Relaxed structures: Fm-3m Au(111) on Fm-3m CeO2(111)

7 cells of Au(111) on 4 of CeO2(111), with [3-1-2] along [10-1]; the film is strained by −0.3% and −0.3% in the plane and +0.5% along its normal. The learned potential PET-MAD placed the film on the substrate, for up to three pairs of terminations. DFT then relaxed up to 6 Å on each side of the interface, with the rest of the substrate held and the rest of the film rigid, and the same atoms of each slab alone.

The interface (Au35Ce24O48), relaxed in r2SCAN+rVV10:
107
Lattice="7.6681 0 0 -3.8341 6.6408 0 0 0 43.2" pbc="T T F"
O 0.004 0.002 7.038
O 3.838 0.002 7.038
O -1.913 3.322 7.038
O 1.921 3.322 7.038
Ce 1.919 1.106 7.793
Ce 5.753 1.106 7.793
Ce 0.002 4.427 7.793
Ce 3.836 4.427 7.793
O 0.002 2.215 8.591
O 3.836 2.215 8.591
O -1.915 5.535 8.591
O 1.919 5.535 8.591
O 1.918 1.107 10.112
O 5.752 1.107 10.112
O 0.001 4.428 10.112
O 3.835 4.428 10.112
Ce -0.002 2.216 10.908
Ce 3.832 2.216 10.908
Ce -1.919 5.536 10.908
Ce 1.915 5.536 10.908
O 0 0 11.683
O 3.834 0 11.683
O -1.917 3.32 11.683
O 1.917 3.32 11.683
O 0 2.214 13.245
O 3.834 2.214 13.245
O -1.917 5.534 13.245
O 1.917 5.534 13.245
Ce 0 0 14.028
Ce 3.834 0 14.028
Ce -1.917 3.32 14.028
Ce 1.917 3.32 14.028
O 1.917 1.107 14.81
O 5.751 1.107 14.81
O 0 4.427 14.81
O 3.834 4.427 14.81
O 0 0 16.376
O 3.834 0 16.376
O -1.917 3.32 16.376
O 1.917 3.32 16.376
Ce 1.917 1.107 17.158
Ce 5.751 1.107 17.158
Ce 0 4.427 17.158
Ce 3.834 4.427 17.158
O 0 2.214 17.941
O 3.834 2.214 17.941
O -1.917 5.534 17.941
O 1.917 5.534 17.941
O 1.912 1.108 19.512
O 5.755 1.11 19.513
O 0.001 4.422 19.513
O 3.834 4.427 19.504
Ce 0 2.213 20.288
Ce 3.836 2.211 20.288
Ce -1.916 5.536 20.288
Ce 1.914 5.533 20.289
O 3.833 0 21.077
O 1.933 3.324 21.09
O 5.74 3.332 21.09
O 3.83 6.625 21.09
O 0 2.214 22.591
O 3.848 2.177 22.632
O 1.879 5.54 22.631
O -1.892 5.562 22.63
Ce 3.833 0 23.412
Ce 1.919 3.324 23.393
Ce 5.747 3.321 23.393
Ce -3.831 6.636 23.392
O 3.834 4.428 24.096
O 5.808 1.101 24.199
O 1.895 1.154 24.194
O -0.032 4.383 24.196
Au 6.555 0.961 26.512
Au 1.68 1.898 26.518
Au -0.525 3.844 26.517
Au 4.401 2.878 26.613
Au 2.214 4.755 26.613
Au -2.734 5.713 26.619
Au 3.847 0.02 26.686
Au 0.006 2.221 28.873
Au 2.184 0.33 28.994
Au 4.949 1.286 28.992
Au 2.736 3.154 28.963
Au -2.163 4.119 28.966
Au 0.559 5.051 28.991
Au 3.284 6.036 28.965
Au 0.55 0.617 31.322
Au 3.289 1.565 31.322
Au 6.028 2.514 31.322
Au 1.098 3.463 31.322
Au 3.837 4.412 31.322
Au -1.093 5.36 31.322
Au 1.646 6.309 31.322
Au 6.581 0.931 33.705
Au 1.651 1.88 33.705
Au 4.39 2.829 33.705
Au -0.54 3.777 33.705
Au 2.199 4.726 33.705
Au -2.73 5.675 33.705
Au 0.008 6.623 33.705
Au 2.2 0.3 36.147
Au 4.938 1.249 36.147
Au 0.009 2.198 36.147
Au 2.748 3.147 36.147
Au -2.182 4.095 36.147
Au 0.557 5.044 36.147
Au 3.295 5.993 36.147

The strained slab of Fm-3m Au(111) alone (Au35), relaxed in r2SCAN+rVV10:
35
Lattice="7.6681 0 0 -3.8341 6.6408 0 0 0 23.04" pbc="T T F"
Au 3.864 0.045 6.763
Au 6.602 0.993 6.763
Au 1.673 1.942 6.762
Au 4.411 2.891 6.763
Au -0.518 3.839 6.763
Au 2.22 4.788 6.763
Au -2.709 5.736 6.762
Au 2.21 0.354 9.165
Au 4.948 1.303 9.165
Au 0.019 2.251 9.165
Au 2.757 3.2 9.165
Au -2.172 4.149 9.165
Au 0.566 5.097 9.165
Au 3.305 6.046 9.165
Au 0.56 0.655 11.525
Au 3.299 1.604 11.525
Au 6.038 2.553 11.525
Au 1.108 3.501 11.525
Au 3.847 4.45 11.525
Au -1.083 5.399 11.525
Au 1.656 6.347 11.525
Au 3.852 0.021 13.909
Au 6.591 0.97 13.909
Au 1.661 1.918 13.909
Au 4.4 2.867 13.909
Au -0.53 3.816 13.909
Au 2.209 4.764 13.909
Au -2.721 5.713 13.909
Au 2.21 0.339 16.35
Au 4.948 1.288 16.35
Au 0.019 2.236 16.35
Au 2.757 3.185 16.35
Au -2.172 4.134 16.35
Au 0.566 5.082 16.35
Au 3.305 6.031 16.35
